Relaxed structures: I41/amd Sn(110) on Pm-3m HfIr3(100)

5 cells of Sn(110) on 4 of HfIr3(100), with [1-10] along [010]; the film is strained by −1.4% and −4.9% in the plane and +3.1% along its normal. The learned potential PET-MAD placed the film on the substrate, for up to three pairs of terminations. DFT then relaxed up to 6 Å on each side of the interface, with the rest of the substrate held and the rest of the film rigid, and the same atoms of each slab alone.

The interface (Hf12Ir36Sn30), relaxed in r2SCAN+rVV10:
78
Lattice="-7.852 0 0 -3.926 -7.852 0 0 0 35.84" pbc="T T F"
Ir -9.812 -5.893 6.67
Ir -5.886 -5.893 6.67
Hf -7.851 -3.927 6.662
Hf -3.925 -3.927 6.662
Ir -5.886 -1.967 6.67
Ir -1.96 -1.967 6.67
Hf -7.851 -0.001 6.662
Hf -3.925 -0.001 6.662
Ir -7.849 -5.892 8.579
Ir -3.923 -5.892 8.579
Ir -9.813 -3.926 8.579
Ir -5.887 -3.926 8.579
Ir -7.849 -1.966 8.579
Ir -3.923 -1.966 8.579
Ir -5.887 0 8.579
Ir -1.961 0 8.579
Ir -9.816 -5.889 10.549
Ir -5.89 -5.889 10.549
Ir -5.89 -1.963 10.549
Ir -1.964 -1.963 10.549
Hf -7.855 -7.851 10.591
Hf -3.929 -7.851 10.591
Hf -7.855 -3.925 10.591
Hf -3.929 -3.925 10.591
Ir -9.823 -7.85 12.524
Ir -7.853 -5.895 12.523
Ir -3.926 -5.89 12.524
Ir -5.89 -3.925 12.522
Ir -1.965 -3.926 12.525
Ir -7.852 -1.961 12.525
Ir -3.927 -1.957 12.525
Ir -1.957 -0.002 12.523
Hf -7.853 -7.851 14.486
Ir -9.829 -5.906 14.513
Ir -5.874 -5.904 14.501
Hf -7.851 -3.945 14.485
Hf -3.929 -3.906 14.49
Ir -5.905 -1.95 14.502
Ir -1.952 -1.943 14.51
Hf -7.851 0 14.557
Ir -7.855 -5.881 16.406
Ir -5.895 -3.933 16.392
Ir -1.963 -3.919 16.378
Ir -3.93 -1.968 16.409
Ir -5.941 -7.844 16.481
Ir -3.932 -5.842 16.457
Ir -7.851 -2.014 16.455
Ir -5.835 -0.011 16.479
Sn -7.842 -0.007 18.246
Sn -9.67 -5.657 18.361
Sn -6.059 -5.686 18.384
Sn -5.74 -2.21 18.388
Sn -2.118 -2.175 18.373
Sn -3.997 -4.672 20.526
Sn -7.87 -3.037 20.604
Sn -7.901 -6.205 20.71
Sn -3.923 -1.481 20.678
Sn -11.698 -7.738 21.13
Sn -9.983 -5.918 22.843
Sn -6.043 -4.448 22.811
Sn -2.155 -2.848 22.799
Sn -6.088 -7.551 22.886
Sn -6.007 -1.412 22.904
Sn -4.193 -6.458 24.928
Sn -8.119 -4.888 24.928
Sn -4.193 -3.317 24.928
Sn -8.119 -1.747 24.928
Sn -4.193 -0.176 24.928
Sn -10.082 -7.256 27.096
Sn -6.156 -5.685 27.096
Sn -2.23 -4.115 27.096
Sn -6.156 -2.545 27.096
Sn -2.23 -0.974 27.096
Sn -8.12 -6.466 29.174
Sn -4.194 -4.895 29.174
Sn -8.12 -3.325 29.174
Sn -4.194 -1.755 29.174
Sn -0.268 -0.184 29.174

The strained slab of I41/amd Sn(110) alone (Sn30), relaxed in r2SCAN+rVV10:
30
Lattice="-7.852 0 0 -3.926 -7.852 0 0 0 24" pbc="T T F"
Sn -10.448 -6.633 6.742
Sn -6.526 -5.062 6.743
Sn -2.598 -3.492 6.742
Sn -6.524 -1.921 6.742
Sn -2.599 -0.35 6.743
Sn -8.288 -6.484 8.746
Sn -4.362 -4.913 8.743
Sn -8.289 -3.342 8.745
Sn -4.363 -1.773 8.745
Sn -0.436 -0.202 8.744
Sn -6.265 -6.741 10.974
Sn -10.192 -5.17 10.974
Sn -6.265 -3.6 10.973
Sn -2.34 -2.029 10.974
Sn -6.265 -0.459 10.973
Sn -4.171 -6.379 13.034
Sn -8.097 -4.809 13.034
Sn -4.171 -3.238 13.034
Sn -8.097 -1.668 13.034
Sn -4.171 -0.097 13.034
Sn -10.059 -7.177 15.202
Sn -6.133 -5.606 15.202
Sn -2.207 -4.036 15.202
Sn -6.133 -2.466 15.202
Sn -2.207 -0.895 15.202
Sn -8.098 -6.387 17.281
Sn -4.172 -4.816 17.281
Sn -8.098 -3.246 17.281
Sn -4.171 -1.676 17.281
Sn -0.245 -0.105 17.281

The interface (Hf12Ir36Sn30), relaxed in r2SCAN+rVV10:
78
Lattice="-7.852 0 0 -3.926 -7.852 0 0 0 35.84" pbc="T T F"
Ir -7.85 -5.887 6.617
Ir -3.924 -5.887 6.617
Ir -9.811 -3.932 6.617
Ir -5.885 -3.932 6.617
Ir -7.85 -1.961 6.617
Ir -3.924 -1.961 6.617
Ir -5.885 -0.006 6.617
Ir -1.959 -0.006 6.617
Hf -7.85 -7.85 8.508
Hf -3.924 -7.85 8.508
Ir -9.814 -5.89 8.466
Ir -5.888 -5.89 8.466
Hf -7.85 -3.924 8.508
Hf -3.924 -3.924 8.508
Ir -5.888 -1.964 8.466
Ir -1.962 -1.964 8.466
Ir -7.849 -5.89 10.453
Ir -3.923 -5.89 10.453
Ir -9.814 -3.928 10.453
Ir -5.888 -3.928 10.453
Ir -7.849 -1.964 10.453
Ir -3.923 -1.964 10.453
Ir -5.888 -0.002 10.453
Ir -1.962 -0.002 10.453
Hf -3.935 -7.85 12.4
Ir -9.812 -5.886 12.406
Ir -5.888 -5.896 12.405
Hf -7.859 -3.927 12.404
Hf -3.918 -3.93 12.399
Ir -5.888 -1.965 12.403
Ir -1.961 -1.964 12.395
Hf -3.916 -0.002 12.404
Ir -9.819 -7.834 14.378
Ir -7.849 -5.892 14.4
Ir -3.927 -5.89 14.414
Ir -5.881 -3.952 14.383
Ir -1.967 -3.91 14.417
Ir -7.867 -1.96 14.396
Ir -3.908 -1.972 14.398
Ir -1.959 -0.016 14.419
Ir -5.887 -1.97 16.24
Hf -11.702 -7.85 16.297
Hf -7.791 -3.923 16.268
Hf -3.989 -3.935 16.304
Hf -4.002 -0.009 16.272
Ir -5.893 -5.957 16.37
Ir -9.81 -5.83 16.353
Ir -1.963 -1.959 16.387
Sn -1.909 -3.58 18.526
Sn -1.999 -0.248 18.494
Sn -6.017 -4.971 18.747
Sn -9.731 -6.695 18.765
Sn -5.921 -1.907 18.758
Sn -4.009 -7.397 20.637
Sn -3.895 -4.222 20.619
Sn -7.935 -2.696 20.728
Sn -3.872 -1.069 20.679
Sn -7.871 -5.811 20.853
Sn -5.894 -6.606 22.909
Sn -9.856 -5.02 22.905
Sn -5.901 -3.448 22.867
Sn -1.989 -1.882 22.913
Sn -5.909 -0.335 22.858
Sn -7.871 -7.389 24.957
Sn -3.945 -5.819 24.957
Sn -7.871 -4.248 24.957
Sn -3.945 -2.678 24.957
Sn -7.871 -1.108 24.957
Sn -9.834 -6.617 27.125
Sn -5.907 -5.046 27.125
Sn -1.982 -3.476 27.125
Sn -5.907 -1.906 27.125
Sn -1.982 -0.335 27.125
Sn -3.946 -7.397 29.203
Sn -7.872 -5.827 29.203
Sn -3.946 -4.256 29.203
Sn -7.872 -2.686 29.203
Sn -3.946 -1.116 29.203
